Relaxed structures: Fm-3m K2Te(110) on Pnma La2TiO5(100)

2 cells of K2Te(110) on 2 of La2TiO5(100), with [001] along [010]; the film is strained by −1.1% and −3.6% in the plane and +1.8% along its normal. The learned potential PET-MAD placed the film on the substrate, for up to three pairs of terminations. DFT then relaxed up to 6 Å on each side of the interface, with the rest of the substrate held and the rest of the film rigid, and the same atoms of each slab alone.

The interface (28 K, 32 La, 80 O, 14 Te and 16 Ti atoms), relaxed in r2SCAN+rVV10:
170
Lattice="7.8388 0 0 0 11.378 0 0 0 53.76" pbc="T T F"
O 1.032 2.656 6.605
O 4.952 2.656 6.605
O 2.152 6.862 6.607
O 6.072 6.862 6.607
La 1.006 8.632 7.308
La 4.925 8.632 7.308
La 1.021 4.947 7.458
La 4.94 4.947 7.458
Ti 1.013 1.663 8.022
Ti 4.933 1.663 8.022
O 1.003 11.027 8.225
O 4.923 11.027 8.225
O 2.96 1.522 8.608
O 6.88 1.522 8.608
O 2.921 8.739 8.608
O 6.84 8.739 8.608
O 2.931 5.195 8.852
O 6.851 5.195 8.852
O 0.916 7.019 9.069
O 4.835 7.019 9.069
O 0.998 3.172 9.169
O 4.918 3.172 9.169
Ti 2.892 6.992 9.444
Ti 6.811 6.992 9.444
La 2.953 10.841 9.856
La 6.873 10.841 9.856
La 2.953 3.267 10.459
La 6.872 3.267 10.459
O 2.911 7.204 11.189
O 6.83 7.204 11.189
O 0.986 10.202 11.319
O 4.906 10.202 11.319
O 2.939 1.163 11.573
O 6.859 1.163 11.573
O 0.98 3.755 11.889
O 4.899 3.755 11.889
La 0.98 8.131 12.533
La 4.899 8.131 12.533
La 0.98 0.696 12.975
La 4.899 0.696 12.975
Ti 0.98 4.234 13.608
Ti 4.899 4.234 13.608
O 2.939 8.293 13.889
O 6.859 8.293 13.889
O 0.98 6.08 13.976
O 4.899 6.08 13.976
O 2.939 4.272 14.095
O 6.859 4.272 14.095
O 0.98 9.961 14.365
O 4.899 9.961 14.365
O 2.939 0.391 14.484
O 6.859 0.391 14.484
O 0.98 2.604 14.57
O 4.899 2.604 14.57
Ti 2.939 9.923 14.851
Ti 6.859 9.923 14.851
La 2.939 6.385 15.485
La 6.859 6.385 15.485
La 2.939 2.442 15.926
La 6.859 2.442 15.926
O 2.939 9.444 16.57
O 6.859 9.444 16.57
O 0.98 6.853 16.887
O 4.899 6.853 16.887
O 2.939 4.526 17.071
O 6.859 4.526 17.071
O 0.98 1.934 17.387
O 4.899 1.934 17.387
La 0.98 8.936 18.031
La 4.899 8.936 18.031
La 0.98 4.993 18.473
La 4.899 4.993 18.473
Ti 0.98 1.455 19.106
Ti 4.899 1.455 19.106
O 2.939 8.774 19.387
O 6.859 8.774 19.387
O 0.98 10.988 19.474
O 4.899 10.988 19.474
O 2.939 1.417 19.593
O 6.859 1.417 19.593
O 0.98 7.106 19.863
O 4.899 7.106 19.863
O 2.939 5.298 19.982
O 6.859 5.298 19.982
O 0.98 3.085 20.068
O 4.899 3.085 20.068
Ti 2.939 7.144 20.349
Ti 6.859 7.144 20.349
La 2.939 10.682 20.983
La 6.859 10.682 20.983
La 2.939 3.247 21.424
La 6.859 3.247 21.424
O 2.939 7.623 22.068
O 6.859 7.623 22.068
O 4.904 10.179 22.314
O 0.973 10.173 22.394
O 2.92 1.155 22.606
O 6.886 1.157 22.61
O 0.952 4.053 22.844
O 4.878 4.05 22.85
La 0.976 8.088 23.526
La 4.915 8.089 23.466
La 4.926 0.536 23.983
La 0.965 0.575 24.045
Ti 0.962 4.328 24.593
Ti 4.869 4.35 24.616
O 2.945 8.167 24.835
O 6.875 8.177 24.846
O 2.878 4.354 24.946
O 6.838 4.351 24.982
O 4.906 6.213 25.006
O 4.909 2.511 25.245
O 0.973 6.104 25.325
O 0.995 9.868 25.321
O 4.914 9.855 25.285
O 0.955 2.655 25.518
O 2.957 0.369 25.562
O 6.869 0.298 25.657
Ti 2.966 9.793 25.83
Ti 6.871 9.736 25.891
La 3.053 6.429 26.468
La 3.054 2.521 26.609
La 6.782 6.28 26.574
La 6.754 2.672 26.723
O 4.662 4.457 26.965
O 3.002 9.089 27.385
O 6.863 8.953 27.459
O 7.538 4.479 27.804
K 1.083 9.621 29.134
K 4.93 9.635 29.177
Te 3.207 1.336 29.586
K 5.236 4.303 29.615
Te 3.027 6.763 29.77
K 1.122 4.093 29.943
Te 6.948 9.776 32.37
K 1.131 1.156 32.481
K 5.004 1.208 32.558
Te 6.936 4.052 32.63
K 1.046 6.966 32.565
K 4.969 6.957 32.583
Te 3.001 1.231 35.453
K 1.021 4.076 35.452
K 4.981 4.074 35.453
Te 3.001 6.92 35.453
K 1.021 9.765 35.452
K 4.981 9.763 35.453
K 1.061 1.23 38.378
K 4.94 1.232 38.377
Te 6.92 4.076 38.378
K 1.061 6.919 38.378
K 4.94 6.921 38.377
Te 6.92 9.765 38.378
Te 3.001 1.231 41.303
K 1.021 4.076 41.302
K 4.981 4.074 41.303
Te 3.001 6.92 41.303
K 1.021 9.765 41.302
K 4.981 9.763 41.303
K 1.062 1.232 44.184
K 4.936 1.234 44.188
K 1.062 6.921 44.184
K 4.936 6.923 44.188
Te 6.914 4.08 44.274
Te 6.914 9.769 44.274
Te 2.987 1.236 47.025
Te 2.987 6.926 47.025
K 1.135 4.087 47.085
K 4.84 4.081 47.076
K 1.135 9.776 47.085
K 4.84 9.77 47.076

The strained slab of Fm-3m K2Te(110) alone (28 K and 14 Te atoms), relaxed in r2SCAN+rVV10:
42
Lattice="7.8388 0 0 0 11.378 0 0 0 30.72" pbc="T T F"
Te 2.259 1.333 6.707
K 0.413 4.181 6.659
K 4.105 4.179 6.664
Te 2.258 7.024 6.704
K 0.409 9.871 6.656
K 4.106 9.867 6.66
K 0.324 1.329 9.548
K 4.209 1.332 9.547
Te 6.184 4.176 9.472
K 0.326 7.016 9.546
K 4.209 7.02 9.544
Te 6.183 9.864 9.471
Te 2.268 1.327 12.431
K 0.288 4.172 12.43
K 4.248 4.17 12.431
Te 2.268 7.016 12.431
K 0.288 9.861 12.43
K 4.248 9.859 12.431
K 0.329 1.325 15.356
K 4.208 1.327 15.355
Te 6.188 4.171 15.357
K 0.329 7.014 15.356
K 4.208 7.016 15.355
Te 6.188 9.86 15.357
Te 2.268 1.327 18.282
K 0.288 4.172 18.28
K 4.248 4.17 18.281
Te 2.268 7.016 18.282
K 0.288 9.861 18.28
K 4.248 9.859 18.281
K 0.33 1.328 21.163
K 4.204 1.33 21.167
K 0.33 7.017 21.163
K 4.204 7.019 21.167
Te 6.182 4.175 21.252
Te 6.182 9.864 21.252
Te 2.255 1.332 24.003
Te 2.255 7.021 24.003
K 0.403 4.182 24.064
K 4.107 4.176 24.054
K 0.403 9.871 24.064
K 4.107 9.865 24.054
